Relaxed point defects in Ba2Sn (Pnma)

Each is one defect in a periodic cell, named by the atoms that it adds and removes. Nearby atoms may have rearranged, and its site needn't be the most stable one. Unless it was free, the lattice is the bulk crystal's, which may come from another functional.

Sn in place of one Ba atom (Ba31Sn17, charge -1, atomic moments summing to 0.4 μB), relaxed in r2SCAN:
48
Lattice="-8.8164 0 10.6555 -8.8164 0 -10.6555 -8.8164 -11.3462 0" pbc="T T T"
Ba -14.627 -7.054 -9.819
Ba -17.409 -9.919 -8.637
Ba -13.002 -4.304 -7.199
Sn -15.465 -7.261 -6.39
Sn -6.647 -1.208 -6.423
Ba -10.118 -1.309 -6.159
Sn -16.276 -9.919 -5.002
Ba -16.268 -4.333 -4.462
Ba -7.402 -4.174 -4.477
Sn -10.961 -4.22 -4.314
Sn -19.893 -9.94 -4.154
Ba -13.642 -7.601 -3.403
Ba -13.369 -1.444 -3.446
Ba -4.828 -0.909 -3.419
Ba -17.698 -7.466 -2.042
Ba -8.91 -1.102 -2.045
Ba -9.01 -7.051 -1.94
Sn -15.471 -4.297 -1.088
Sn -6.625 -4.247 -1.11
Sn -24.346 -9.907 -1.049
Ba -11.886 -4.277 -0.957
Sn -15.233 -9.945 -0.855
Ba -20.851 -9.929 -0.756
Ba -11.66 -9.927 -0.695
Ba -14.654 -1.441 0.807
Ba -14.53 -7.061 0.896
Ba -5.695 -1.499 0.898
Sn -19.855 -7.102 1.064
Sn -10.976 -7.026 1.131
Sn -2.145 -1.49 1.12
Sn -11.054 -1.435 1.061
Ba -17.449 -9.963 1.911
Ba -17.524 -4.348 1.874
Ba -8.706 -4.185 1.854
Ba -13.114 -9.933 3.444
Ba -13.017 -4.218 3.405
Ba -21.877 -9.914 3.504
Sn -15.427 -7.048 4.273
Sn -6.618 -1.466 4.27
Ba -10.128 -7.183 4.517
Ba -18.986 -7.101 4.505
Ba -10.19 -1.405 4.492
Ba -16.223 -9.932 6.2
Sn -11.012 -4.274 6.328
Sn -19.745 -9.928 6.475
Ba -13.384 -7.07 7.221
Ba -9.017 -1.441 8.717
Ba -11.851 -4.241 9.701

Sn in place of one Ba atom (Ba31Sn17, charge -3, atomic moments summing to 0.3 μB), relaxed in r2SCAN:
48
Lattice="-8.8164 0 10.6555 -8.8164 0 -10.6555 -8.8164 -11.3462 0" pbc="T T T"
Ba -14.567 -7.036 -9.871
Ba -17.382 -9.925 -8.665
Ba -12.962 -4.238 -7.22
Sn -15.33 -7.103 -6.512
Sn -6.498 -1.365 -6.531
Ba -9.966 -1.082 -6.067
Sn -16.076 -9.898 -5.264
Ba -16.267 -4.346 -4.463
Ba -7.352 -4.168 -4.491
Sn -10.883 -4.111 -4.343
Sn -20.373 -9.962 -4.099
Ba -13.736 -7.672 -3.457
Ba -13.425 -1.538 -3.467
Ba -4.938 -0.761 -3.472
Ba -8.975 -1.065 -2.051
Ba -17.776 -7.428 -1.989
Ba -9.007 -7.122 -1.933
Sn -15.443 -4.292 -1.088
Sn -6.671 -4.248 -1.104
Sn -24.383 -9.937 -1.001
Ba -11.803 -4.322 -0.972
Sn -15.311 -9.923 -0.822
Ba -20.915 -9.927 -0.731
Ba -11.718 -9.932 -0.688
Ba -14.501 -1.486 0.782
Ba -14.56 -7.039 0.908
Ba -5.819 -1.511 0.893
Sn -19.809 -7.051 1.048
Sn -10.954 -1.46 1.046
Sn -10.981 -7.068 1.183
Sn -2.206 -1.458 1.186
Ba -17.499 -4.226 1.941
Ba -17.484 -9.928 1.966
Ba -8.666 -4.297 1.967
Ba -13.17 -9.972 3.399
Ba -12.958 -4.316 3.418
Ba -21.872 -9.888 3.483
Sn -15.492 -7.065 4.263
Sn -6.713 -1.478 4.273
Ba -19.031 -7.06 4.524
Ba -10.274 -1.429 4.53
Ba -9.997 -7.453 4.613
Ba -16.087 -9.951 6.22
Sn -10.958 -4.401 6.322
Sn -19.674 -9.907 6.504
Ba -13.435 -7.028 7.207
Ba -8.995 -1.409 8.766
Ba -11.886 -4.166 9.684

Ba in place of one Sn atom (Ba33Sn15, charge +2, atomic moments summing to 0.5 μB), relaxed in r2SCAN:
48
Lattice="-8.8164 0 10.6555 -8.8164 0 -10.6555 -8.8164 -11.3462 0" pbc="T T T"
Ba -14.303 -7.091 -9.8
Ba -17.435 -9.915 -8.801
Ba -13.029 -3.96 -7.207
Sn -15.275 -6.985 -6.499
Ba -9.919 -1.336 -6.181
Ba -15.822 -9.928 -4.567
Ba -16.232 -4.135 -4.554
Ba -7.365 -4.373 -4.536
Sn -10.987 -4.201 -4.237
Sn -19.457 -9.938 -4.043
Ba -13.358 -6.892 -3.497
Ba -4.564 -1.609 -3.471
Ba -13.358 -1.383 -3.427
Ba -17.873 -6.529 -2.22
Ba -9.074 -2.018 -2.201
Ba -9.005 -7.084 -1.814
Sn -6.532 -4.366 -1.115
Sn -15.383 -4.133 -1.134
Ba -17.413 -9.965 -1.014
Sn -24.314 -9.905 -1.027
Ba -20.903 -9.912 -0.87
Ba -11.99 -9.92 -0.861
Ba -11.918 -4.26 -0.777
Ba -14.743 -7.182 0.773
Ba -14.313 -1.41 0.821
Ba -5.915 -1.349 0.781
Sn -19.434 -7.262 0.893
Sn -10.616 -1.244 0.886
Sn -11.137 -7.122 1.145
Sn -2.318 -1.38 1.162
Ba -8.556 -4.332 1.844
Ba -17.357 -4.189 1.854
Ba -17.413 -9.939 2.702
Ba -21.782 -9.928 3.331
Ba -13.056 -4.555 3.447
Ba -12.971 -9.944 3.509
Sn -15.234 -1.513 4.128
Sn -15.455 -7.202 4.28
Sn -6.65 -1.312 4.287
Ba -19.099 -6.983 4.438
Ba -10.329 -1.541 4.439
Ba -9.978 -7.151 4.469
Sn -19.969 -9.931 6.362
Ba -16.42 -9.935 6.359
Sn -11.031 -4.331 6.411
Ba -13.371 -7.145 7.25
Ba -9.012 -1.382 8.85
Ba -11.87 -4.232 9.871

Ba in place of one Sn atom (Ba33Sn15, charge +4), relaxed in r2SCAN:
48
Lattice="-8.8164 0 10.6555 -8.8164 0 -10.6555 -8.8164 -11.3462 0" pbc="T T T"
Ba -14.424 -7.055 -9.788
Ba -17.45 -9.933 -8.743
Ba -13.049 -3.975 -7.213
Sn -15.304 -6.992 -6.445
Ba -9.969 -1.355 -6.187
Ba -15.842 -9.933 -4.568
Ba -7.342 -4.401 -4.58
Ba -16.236 -4.118 -4.571
Sn -10.982 -4.186 -4.247
Sn -19.479 -9.939 -3.984
Ba -13.304 -6.877 -3.507
Ba -4.508 -1.633 -3.436
Ba -13.375 -1.403 -3.442
Ba -17.9 -6.545 -2.267
Ba -9.086 -1.996 -2.28
Ba -8.977 -7.038 -1.824
Sn -6.529 -4.281 -1.137
Sn -15.384 -4.189 -1.141
Sn -24.441 -9.918 -0.992
Ba -17.671 -9.934 -0.88
Ba -11.764 -9.9 -0.881
Ba -21.064 -9.917 -0.844
Ba -11.909 -4.243 -0.77
Ba -14.692 -7.165 0.784
Ba -5.902 -1.339 0.799
Sn -10.671 -1.241 0.849
Sn -19.513 -7.287 0.885
Ba -14.364 -1.44 0.861
Sn -11.108 -7.086 1.143
Sn -2.327 -1.381 1.156
Ba -8.574 -4.262 1.824
Ba -17.392 -4.221 1.838
Ba -17.501 -9.961 2.797
Ba -21.814 -9.88 3.338
Ba -13.059 -4.573 3.456
Ba -12.937 -9.954 3.555
Sn -15.42 -7.239 4.245
Sn -15.27 -1.505 4.199
Sn -6.647 -1.309 4.249
Ba -19.091 -6.962 4.429
Ba -10.395 -1.546 4.418
Ba -9.997 -7.152 4.469
Sn -19.927 -9.927 6.308
Ba -16.385 -9.947 6.365
Sn -11.027 -4.331 6.424
Ba -13.364 -7.144 7.245
Ba -8.999 -1.439 8.842
Ba -11.877 -4.255 9.91

Ba in place of one Sn atom (Ba33Sn15, charge +6), loosely relaxed in r2SCAN:
48
Lattice="-8.8164 0 10.6555 -8.8164 0 -10.6555 -8.8164 -11.3462 0" pbc="T T T"
Ba -14.571 -7.035 -9.816
Ba -17.395 -9.921 -8.582
Ba -13.04 -3.978 -7.239
Sn -15.239 -7.018 -6.41
Ba -9.93 -1.378 -6.176
Ba -7.32 -4.354 -4.617
Ba -16.221 -4.14 -4.598
Ba -15.783 -9.942 -4.523
Sn -10.979 -4.2 -4.24
Sn -19.479 -9.944 -3.963
Ba -13.347 -1.448 -3.487
Ba -13.265 -6.842 -3.444
Ba -4.452 -1.657 -3.385
Ba -17.955 -6.598 -2.274
Ba -9.141 -1.967 -2.288
Ba -8.945 -6.875 -1.883
Sn -15.386 -4.33 -1.135
Sn -6.513 -4.168 -1.144
Ba -21.257 -9.916 -0.9
Ba -17.827 -9.959 -0.825
Ba -11.214 -9.89 -0.837
Ba -11.919 -4.214 -0.747
Ba -14.584 -7.274 0.756
Ba -14.537 -1.473 0.833
Sn -10.792 -1.179 0.845
Ba -5.792 -1.24 0.764
Sn -19.63 -7.351 0.872
Sn -11.027 -7.021 1.167
Sn -2.245 -1.416 1.164
Ba -17.394 -4.427 1.849
Ba -8.578 -4.096 1.818
Ba -17.536 -9.937 2.784
Ba -21.808 -9.921 3.249
Ba -13.042 -4.551 3.431
Ba -12.918 -9.948 3.629
Sn -15.442 -7.226 4.19
Sn -15.228 -1.47 4.228
Sn -6.648 -1.302 4.195
Ba -19.185 -6.983 4.432
Ba -10.453 -1.54 4.411
Ba -9.952 -7.12 4.48
Sn -19.983 -9.934 6.303
Ba -16.41 -9.936 6.351
Sn -11.026 -4.318 6.445
Ba -13.35 -7.074 7.194
Ba -8.969 -1.596 8.801
Sn -15.844 -9.913 9.698
Ba -11.872 -4.284 9.938

Ba in place of one Sn atom (Ba33Sn15, charge -2), loosely relaxed in r2SCAN:
48
Lattice="-8.8164 0 10.6555 -8.8164 0 -10.6555 -8.8164 -11.3462 0" pbc="T T T"
Ba -14.361 -7.139 -9.876
Ba -17.431 -9.936 -8.905
Ba -12.998 -4.112 -7.189
Sn -15.264 -6.997 -6.59
Ba -9.959 -1.339 -6.141
Ba -15.877 -9.887 -4.718
Ba -16.251 -4.255 -4.518
Ba -7.412 -4.3 -4.486
Sn -11.02 -4.213 -4.2
Sn -19.522 -9.928 -4.081
Ba -13.448 -6.979 -3.497
Ba -4.628 -1.509 -3.529
Ba -13.388 -1.364 -3.386
Ba -9.095 -1.911 -2.082
Ba -17.941 -6.618 -2.018
Ba -9.036 -7.138 -1.831
Ba -16.655 -9.974 -1.335
Sn -24.193 -9.951 -1.149
Sn -6.584 -4.374 -1.101
Sn -15.415 -4.107 -1.136
Ba -20.646 -9.897 -0.822
Ba -12.195 -9.935 -0.816
Ba -11.956 -4.305 -0.779
Ba -14.322 -1.392 0.802
Ba -14.677 -7.149 0.927
Ba -5.868 -1.397 0.944
Sn -10.754 -1.384 0.989
Sn -19.64 -7.065 1.054
Sn -11.068 -7.156 1.157
Sn -2.281 -1.354 1.175
Ba -8.602 -4.379 1.845
Ba -17.378 -4.131 1.855
Ba -17.415 -9.932 2.277
Ba -21.719 -9.905 3.33
Ba -13.011 -9.932 3.5
Ba -13.05 -4.461 3.495
Sn -15.273 -1.516 4.074
Sn -15.464 -7.138 4.327
Sn -6.654 -1.368 4.35
Ba -9.953 -7.153 4.503
Ba -19.044 -7.022 4.488
Ba -10.26 -1.471 4.476
Ba -16.448 -9.922 6.258
Sn -19.986 -9.931 6.447
Sn -11.021 -4.306 6.44
Ba -13.399 -7.163 7.264
Ba -9.03 -1.37 8.816
Ba -11.946 -4.168 9.837

Ba in place of one Sn atom (Ba33Sn15, charge +3, atomic moments summing to 0.2 μB), relaxed in r2SCAN:
48
Lattice="-8.8164 0 10.6555 -8.8164 0 -10.6555 -8.8164 -11.3462 0" pbc="T T T"
Ba -14.384 -7.074 -9.793
Ba -17.431 -9.919 -8.736
Ba -13.04 -3.981 -7.212
Sn -15.304 -6.997 -6.465
Ba -9.949 -1.35 -6.183
Ba -7.363 -4.37 -4.561
Ba -16.25 -4.136 -4.568
Ba -15.824 -9.924 -4.509
Sn -10.986 -4.197 -4.239
Sn -19.49 -9.939 -4.019
Ba -13.327 -6.859 -3.501
Ba -4.526 -1.634 -3.454
Ba -13.367 -1.413 -3.429
Ba -17.895 -6.533 -2.234
Ba -9.082 -1.992 -2.229
Ba -8.996 -7.037 -1.831
Sn -6.543 -4.328 -1.125
Sn -15.385 -4.165 -1.132
Sn -24.415 -9.914 -1.002
Ba -17.57 -9.943 -0.975
Ba -21.021 -9.914 -0.868
Ba -11.819 -9.918 -0.86
Ba -11.918 -4.248 -0.775
Ba -14.721 -7.178 0.779
Ba -5.903 -1.354 0.796
Sn -19.5 -7.281 0.893
Ba -14.369 -1.422 0.851
Sn -10.667 -1.226 0.874
Sn -11.124 -7.105 1.143
Sn -2.316 -1.388 1.158
Ba -8.573 -4.29 1.84
Ba -17.38 -4.227 1.847
Ba -17.457 -9.962 2.738
Ba -21.821 -9.898 3.336
Ba -13.066 -4.554 3.438
Ba -12.962 -9.952 3.525
Sn -15.257 -1.485 4.18
Sn -15.449 -7.214 4.256
Sn -6.662 -1.313 4.266
Ba -19.089 -6.979 4.441
Ba -10.372 -1.54 4.436
Ba -9.999 -7.15 4.472
Sn -19.958 -9.923 6.335
Ba -16.412 -9.939 6.361
Sn -11.042 -4.329 6.42
Ba -13.371 -7.128 7.245
Ba -8.997 -1.436 8.837
Ba -11.888 -4.246 9.891

Ba in place of one Sn atom (Ba33Sn15, charge +5, atomic moments summing to 0.2 μB), relaxed in r2SCAN:
48
Lattice="-8.8164 0 10.6555 -8.8164 0 -10.6555 -8.8164 -11.3462 0" pbc="T T T"
Ba -14.555 -7.028 -9.797
Ba -17.392 -9.923 -8.603
Ba -13.039 -3.991 -7.225
Sn -15.265 -7.022 -6.412
Ba -9.936 -1.38 -6.197
Ba -7.318 -4.353 -4.619
Ba -16.231 -4.153 -4.599
Ba -15.776 -9.94 -4.516
Sn -10.966 -4.193 -4.245
Sn -19.492 -9.942 -3.971
Ba -13.252 -6.854 -3.479
Ba -13.361 -1.444 -3.482
Ba -4.443 -1.647 -3.415
Ba -17.955 -6.592 -2.281
Ba -9.132 -1.955 -2.285
Ba -8.945 -6.892 -1.871
Sn -15.386 -4.316 -1.139
Sn -6.52 -4.177 -1.144
Ba -21.237 -9.916 -0.897
Ba -17.84 -9.951 -0.811
Ba -11.218 -9.895 -0.846
Ba -11.924 -4.216 -0.741
Ba -14.592 -7.254 0.764
Ba -14.516 -1.476 0.848
Ba -5.797 -1.257 0.777
Sn -10.797 -1.196 0.838
Sn -19.622 -7.335 0.873
Sn -11.033 -7.031 1.155
Sn -2.261 -1.414 1.165
Ba -17.397 -4.402 1.84
Ba -8.582 -4.109 1.821
Ba -17.54 -9.952 2.812
Ba -21.813 -9.9 3.279
Ba -13.04 -4.548 3.425
Ba -12.905 -9.955 3.621
Sn -15.442 -7.224 4.199
Sn -15.236 -1.468 4.229
Sn -6.659 -1.31 4.206
Ba -19.171 -6.988 4.438
Ba -10.451 -1.536 4.416
Ba -9.96 -7.118 4.461
Sn -19.967 -9.932 6.298
Ba -16.409 -9.943 6.355
Sn -11.021 -4.321 6.436
Ba -13.359 -7.089 7.201
Ba -8.974 -1.58 8.809
Sn -15.815 -9.91 9.687
Ba -11.881 -4.279 9.935

Ba in place of one Sn atom (Ba33Sn15, charge -1, atomic moments summing to 0.4 μB), loosely relaxed in r2SCAN:
48
Lattice="-8.8164 0 10.6555 -8.8164 0 -10.6555 -8.8164 -11.3462 0" pbc="T T T"
Ba -14.334 -7.129 -9.849
Ba -17.447 -9.937 -8.898
Ba -13.001 -4.08 -7.192
Sn -15.271 -6.993 -6.567
Ba -9.973 -1.337 -6.163
Ba -15.904 -9.894 -4.739
Ba -7.414 -4.318 -4.489
Ba -16.231 -4.214 -4.515
Sn -11.014 -4.211 -4.199
Sn -19.52 -9.922 -4.091
Ba -13.434 -6.973 -3.493
Ba -4.614 -1.513 -3.539
Ba -13.384 -1.351 -3.397
Ba -17.926 -6.587 -2.054
Ba -9.122 -1.978 -2.145
Ba -9.035 -7.152 -1.817
Ba -16.735 -10.038 -1.282
Sn -24.191 -9.939 -1.104
Sn -6.6 -4.394 -1.1
Sn -15.397 -4.105 -1.124
Ba -20.668 -9.874 -0.836
Ba -12.217 -9.947 -0.817
Ba -11.938 -4.299 -0.769
Ba -14.265 -1.389 0.8
Ba -14.733 -7.188 0.88
Ba -5.911 -1.37 0.911
Sn -10.676 -1.33 0.933
Sn -19.59 -7.072 1.024
Sn -11.085 -7.156 1.151
Sn -2.303 -1.369 1.164
Ba -8.598 -4.39 1.853
Ba -17.376 -4.116 1.864
Ba -17.412 -9.897 2.42
Ba -21.722 -9.916 3.331
Ba -12.997 -9.931 3.499
Ba -13.061 -4.487 3.495
Sn -15.281 -1.523 4.065
Sn -15.455 -7.152 4.328
Sn -6.627 -1.347 4.351
Ba -9.975 -7.139 4.489
Ba -19.057 -7.015 4.489
Ba -10.241 -1.494 4.454
Ba -16.431 -9.93 6.295
Sn -19.978 -9.937 6.44
Sn -11.024 -4.299 6.438
Ba -13.394 -7.162 7.267
Ba -9.028 -1.364 8.836
Ba -11.949 -4.177 9.844
